Relaxed point defects in La2Zn2SbAsO2 (P2/m)

Each is one defect in a periodic cell, named by the atoms that it adds and removes. Nearby atoms may have rearranged, and its site needn't be the most stable one. Unless it was free, the lattice is the bulk crystal's, which may come from another functional.

Zn in place of one Sb atom (As8La16O16Sb7Zn17, charge +3), loosely relaxed in r2SCAN:
64
Lattice="7.2598 -8.3588 0.0053 7.2598 8.3588 0.0053 -2.2786 0 10.9467" pbc="T T T"
O 8.441 -6.333 0.896
O 4.858 -4.211 0.865
O 8.484 -2.1 0.85
O 4.83 0 0.883
O 12.164 0.001 0.889
O 8.483 2.103 0.851
O 4.857 4.213 0.862
O 8.439 6.335 0.897
La 6.023 -6.25 1.439
La 6.019 6.25 1.44
La 9.677 -4.189 1.478
La 6.045 -2.096 1.455
La 2.462 -0.001 1.456
La 9.684 0.002 1.467
La 6.037 2.097 1.452
La 9.679 4.189 1.475
As 10.84 -2.124 3.637
As 3.583 2.064 3.65
As 10.853 2.121 3.636
As 3.578 -2.065 3.652
Sb 7.228 -4.248 3.777
Sb 7.266 -0.003 3.766
Sb 7.242 4.24 3.777
Zn -0.211 0.002 4.301
Zn 4.73 0.001 4.443
Zn 11.657 -0.004 4.441
Zn 4.701 -4.169 4.458
Zn 4.705 4.172 4.458
Zn 1.366 -2.105 4.656
Zn 8.557 -2.105 4.68
Zn 1.37 2.107 4.656
Zn 8.572 2.093 4.673
Zn 3.765 -2.07 6.28
Zn 10.931 -2.14 6.32
Zn 3.768 2.077 6.279
Zn 10.937 2.145 6.321
Zn 7.525 -4.147 6.539
Zn 7.548 0.003 6.532
Zn 7.527 4.155 6.54
Zn 0.385 0.008 6.83
Sb 12.313 0.003 7.008
Sb 5.006 -4.165 7.189
As 1.446 -2.1 7.191
Sb 5.024 0.003 7.202
As 1.449 2.117 7.194
Sb 5.006 4.179 7.192
As 8.676 -2.081 7.279
As 8.677 2.095 7.274
La 6.196 -6.264 9.494
La 2.569 -4.181 9.452
La 6.216 -2.091 9.473
La 2.607 0.004 9.477
La 9.819 0.002 9.451
La 6.216 2.099 9.474
La 2.568 4.19 9.451
La 6.2 6.27 9.496
O 3.769 -6.272 10.061
O 7.403 -4.232 10.081
O 3.752 -2.083 10.081
O 0.164 0.003 10.053
O 7.458 0.003 10.074
O 3.755 2.09 10.078
O 7.404 4.238 10.079
O 3.771 6.274 10.062

Zn in place of one Sb atom (As8La16O16Sb7Zn17, charge -1), relaxed in r2SCAN:
64
Lattice="7.2598 -8.3588 0.0053 7.2598 8.3588 0.0053 -2.2786 0 10.9467" pbc="T T T"
O 8.521 -6.24 0.847
O 12.035 0 0.844
O 4.836 -4.158 0.895
O 8.462 -2.094 0.888
O 4.898 0.005 0.893
O 8.467 2.098 0.891
O 4.84 4.168 0.892
O 8.512 6.253 0.861
La 6.031 -6.354 1.493
La 9.692 -4.182 1.494
La 6.033 -2.102 1.49
La 2.389 0.007 1.51
La 9.669 0 1.485
La 6.035 2.109 1.492
La 9.695 4.184 1.498
La 6.023 6.35 1.493
Zn -0.04 0.007 3.586
As 3.605 -2.081 3.704
As 10.805 -2.099 3.683
As 3.63 2.091 3.689
As 10.818 2.083 3.69
Sb 7.275 -4.381 3.836
Sb 7.294 -0.003 3.811
Sb 7.293 4.382 3.837
Zn 12.182 -0.026 4.263
Zn 4.71 -4.212 4.421
Zn 4.753 0.002 4.411
Zn 4.721 4.219 4.422
Zn 1.373 1.76 4.635
Zn 8.549 -2.185 4.66
Zn 1.355 -1.774 4.7
Zn 8.559 2.175 4.662
Zn 0.238 0.002 6.233
Zn 10.946 -2.041 6.29
Zn 10.951 2.043 6.294
Zn 3.662 2.119 6.345
Zn 3.663 -2.102 6.361
Zn 7.54 -4.204 6.572
Zn 7.525 0.001 6.566
Zn 7.542 4.206 6.58
Sb 4.979 -4.193 7.195
Sb 4.973 0.01 7.191
Sb 12.285 0.001 7.193
Sb 4.982 4.204 7.196
As 1.384 -2.058 7.333
As 8.657 -2.091 7.287
As 1.387 2.066 7.314
As 8.66 2.098 7.29
La 9.82 0.002 9.442
La 6.222 -6.277 9.477
La 2.561 -4.186 9.49
La 6.193 -2.09 9.486
La 2.543 0.006 9.485
La 6.195 2.097 9.49
La 2.561 4.192 9.484
La 6.217 6.287 9.485
O 3.748 -6.289 10.104
O 7.413 -4.146 10.082
O 3.771 -2.1 10.109
O 0.145 0.004 10.099
O 7.363 0.001 10.077
O 3.773 2.108 10.109
O 7.41 4.156 10.088
O 3.746 6.293 10.102

Zn in place of one Sb atom (As8La16O16Sb7Zn17, charge -3), loosely relaxed in r2SCAN:
64
Lattice="7.2598 -8.3588 0.0053 7.2598 8.3588 0.0053 -2.2786 0 10.9467" pbc="T T T"
O 8.548 -6.195 0.856
O 4.827 -4.131 0.898
O 8.484 -2.066 0.893
O 4.887 0.005 0.892
O 12.038 0.006 0.876
O 8.484 2.069 0.894
O 4.823 4.133 0.899
O 8.543 6.195 0.857
La 9.71 -4.163 1.523
La 6.029 -2.09 1.518
La 9.691 0 1.508
La 6.028 2.095 1.514
La 9.713 4.162 1.52
La 6.09 -6.352 1.597
La 2.348 0.001 1.59
La 6.097 6.355 1.595
Zn 0.001 -0.002 3.513
As 3.588 -2.094 3.705
As 10.843 -2.085 3.706
As 3.583 2.094 3.712
As 10.843 2.086 3.708
Sb 7.273 -4.178 3.803
Sb 7.262 0 3.798
Sb 7.271 4.176 3.805
Zn 12.268 0.001 4.257
Zn 4.718 -4.179 4.397
Zn 1.172 -1.86 4.38
Zn 4.709 0.003 4.428
Zn 1.17 1.857 4.387
Zn 4.717 4.182 4.399
Zn 8.573 -2.095 4.66
Zn 8.575 2.098 4.663
Zn 0.285 0 6.07
Zn 3.587 -2.107 6.327
Zn 10.974 -2.032 6.315
Zn 10.975 2.038 6.32
Zn 3.587 2.115 6.336
Zn 7.564 -4.228 6.558
Zn 7.52 0.001 6.576
Zn 7.563 4.228 6.559
Sb 4.984 -4.17 7.195
Sb 4.956 0.004 7.197
Sb 12.327 0.004 7.202
Sb 4.983 4.183 7.198
As 8.671 -2.087 7.302
As 8.671 2.09 7.303
As 1.363 -2.059 7.357
As 1.364 2.064 7.363
La 6.223 -6.271 9.49
La 2.563 -4.179 9.496
La 6.199 -2.08 9.496
La 2.511 0.004 9.485
La 9.863 0.004 9.488
La 6.199 2.086 9.496
La 2.562 4.187 9.498
La 6.223 6.278 9.492
O 7.41 -4.118 10.097
O 3.782 -2.105 10.118
O 0.123 0 10.142
O 7.389 0.002 10.085
O 3.786 2.111 10.115
O 7.413 4.125 10.096
O 3.774 -6.29 10.155
O 3.772 6.298 10.152

Zn in place of one Sb atom (As8La16O16Sb7Zn17, charge -2, atomic moments summing to 0.5 μB), loosely relaxed in r2SCAN:
64
Lattice="7.2598 -8.3588 0.0053 7.2598 8.3588 0.0053 -2.2786 0 10.9467" pbc="T T T"
O 8.535 -6.219 0.852
O 4.831 -4.148 0.9
O 8.473 -2.078 0.889
O 4.892 0.004 0.892
O 12.037 0.001 0.863
O 8.474 2.082 0.887
O 4.834 4.158 0.898
O 8.533 6.226 0.856
La 9.697 -4.172 1.512
La 6.033 -2.098 1.51
La 2.365 0.002 1.548
La 9.68 0.001 1.502
La 6.033 2.103 1.509
La 9.7 4.174 1.512
La 6.069 -6.355 1.555
La 6.067 6.356 1.552
Zn -0.016 -0.002 3.56
As 3.586 -2.087 3.704
As 10.821 -2.095 3.698
As 3.599 2.09 3.695
As 10.833 2.086 3.699
Sb 7.276 -4.264 3.807
Sb 7.273 0 3.798
Sb 7.281 4.265 3.808
Zn 12.224 -0.016 4.256
Zn 4.714 -4.188 4.406
Zn 4.727 0.001 4.411
Zn 4.718 4.192 4.406
Zn 1.262 1.818 4.516
Zn 1.251 -1.824 4.565
Zn 8.558 -2.132 4.666
Zn 8.566 2.133 4.663
Zn 0.26 0.005 6.159
Zn 3.629 -2.104 6.343
Zn 10.964 -2.039 6.301
Zn 10.966 2.042 6.3
Zn 3.627 2.113 6.332
Zn 7.55 -4.213 6.559
Zn 7.526 0.002 6.572
Zn 7.554 4.216 6.561
Sb 4.981 -4.182 7.196
Sb 4.97 0.008 7.193
Sb 12.304 0.003 7.196
Sb 4.985 4.19 7.196
As 1.376 -2.061 7.334
As 8.666 -2.09 7.3
As 1.377 2.071 7.326
As 8.669 2.096 7.298
La 6.222 -6.274 9.482
La 2.565 -4.181 9.493
La 6.194 -2.087 9.489
La 2.529 0.007 9.479
La 9.844 0.002 9.464
La 6.196 2.092 9.487
La 2.564 4.186 9.489
La 6.22 6.282 9.483
O 3.759 -6.289 10.137
O 7.414 -4.134 10.092
O 3.776 -2.099 10.12
O 0.135 0.003 10.118
O 7.375 0.002 10.085
O 3.779 2.109 10.119
O 7.413 4.139 10.092
O 3.758 6.293 10.134

Zn in place of one La atom (As8La15O16Sb8Zn17, charge -1), loosely relaxed in r2SCAN:
64
Lattice="7.2598 -8.3588 0.0053 7.2598 8.3588 0.0053 -2.2786 0 10.9467" pbc="T T T"
O 5.311 0 0.834
O 8.207 5.847 0.822
O 8.316 -6.047 0.86
O 4.842 -4.197 0.876
O 8.494 -2.104 0.868
O 12.05 0.02 0.877
O 8.492 2.08 0.872
O 4.817 4.191 0.873
Zn 1.681 0.369 1.313
La 5.973 -6.23 1.472
La 9.689 -4.186 1.509
La 6.071 -2.088 1.493
La 9.68 -0.006 1.487
La 6.075 2.084 1.485
La 9.669 4.178 1.505
La 6.005 6.22 1.475
Sb 0.231 -0.022 3.557
As 3.582 2.061 3.639
As 3.597 -2.1 3.655
As 10.876 -2.095 3.683
As 10.876 2.07 3.681
Sb 7.283 -4.198 3.808
Sb 7.268 -0.013 3.812
Sb 7.272 4.148 3.825
Zn 12.1 -0.006 4.283
Zn 4.722 -4.16 4.402
Zn 4.697 -0.01 4.366
Zn 4.712 4.133 4.405
Zn 1.351 -2.135 4.64
Zn 8.585 -2.09 4.668
Zn 1.344 2.089 4.669
Zn 8.591 2.06 4.676
Zn 3.708 -2.089 6.259
Zn 10.944 -2.09 6.306
Zn 3.714 2.091 6.279
Zn 10.953 2.086 6.307
Zn 7.525 -4.185 6.555
Zn 0.357 -0.003 6.569
Zn 7.517 0.001 6.555
Zn 7.526 4.183 6.56
Sb 12.321 -0.004 7.074
Sb 4.986 -4.18 7.199
Sb 4.971 0.001 7.222
Sb 4.987 4.193 7.211
As 1.421 -2.079 7.293
As 8.665 -2.088 7.298
As 1.423 2.083 7.293
As 8.673 2.09 7.301
La 6.171 -6.246 9.492
La 2.548 -4.178 9.458
La 6.197 -2.092 9.474
La 9.811 0.003 9.454
La 6.207 2.095 9.481
La 2.549 4.184 9.457
La 2.593 0.005 9.587
La 6.17 6.256 9.569
O 3.75 -6.301 10.059
O 7.411 -4.188 10.067
O 3.762 -2.142 10.074
O 7.408 -0.009 10.072
O 3.76 2.15 10.071
O 7.442 4.164 10.051
O 3.714 6.318 10.053
O -0.034 0.031 10.385

Zn in place of one La atom (As8La15O16Sb8Zn17, charge -2, atomic moments summing to 0.5 μB), loosely relaxed in r2SCAN:
64
Lattice="7.2598 -8.3588 0.0053 7.2598 8.3588 0.0053 -2.2786 0 10.9467" pbc="T T T"
O 8.281 -5.981 0.828
O 5.38 -0.02 0.812
O 8.186 5.782 0.803
O 4.839 -4.218 0.885
O 8.494 -2.098 0.873
O 12.028 0.011 0.89
O 8.491 2.075 0.874
O 4.82 4.21 0.882
Zn 2.15 0.569 1.38
La 5.997 -6.262 1.474
La 9.684 -4.187 1.493
La 6.068 -2.114 1.485
La 9.672 -0.01 1.501
La 6.052 2.082 1.48
La 9.665 4.159 1.514
La 6.017 6.232 1.48
Sb 0.196 -0.025 3.565
As 3.554 2.01 3.597
As 3.582 -2.13 3.662
As 10.869 -2.115 3.7
As 10.872 2.042 3.698
Sb 7.272 -4.202 3.811
Sb 7.253 -0.016 3.812
Sb 7.25 4.146 3.836
Zn 12.128 -0.033 4.336
Zn 4.71 -4.18 4.41
Zn 4.675 -0.041 4.369
Zn 4.681 4.09 4.416
Zn 1.326 -2.122 4.639
Zn 8.574 -2.095 4.662
Zn 1.327 2.077 4.664
Zn 8.584 2.059 4.67
Zn 3.686 -2.098 6.275
Zn 10.941 -2.08 6.309
Zn 3.697 2.134 6.286
Zn 10.95 2.084 6.313
Zn 0.312 0.002 6.476
Zn 7.525 -4.185 6.556
Zn 7.497 0.005 6.552
Zn 7.528 4.194 6.565
Sb 12.288 0 7.147
Sb 4.985 -4.18 7.207
Sb 4.947 0.02 7.208
Sb 4.99 4.213 7.234
As 1.404 -2.067 7.299
As 8.653 -2.082 7.294
As 1.413 2.086 7.289
As 8.661 2.092 7.298
La 6.187 -6.257 9.492
La 2.55 -4.193 9.463
La 6.181 -2.092 9.475
La 9.797 0.003 9.465
La 6.188 2.103 9.478
La 2.549 4.195 9.463
La 2.541 0.008 9.581
La 6.186 6.276 9.581
O 3.722 -6.321 10.061
O 7.425 -4.162 10.053
O 3.765 -2.175 10.07
O 7.382 -0.003 10.081
O 3.751 2.162 10.071
O 7.46 4.147 10.057
O 3.7 6.338 10.059
O 0.072 0.058 10.22
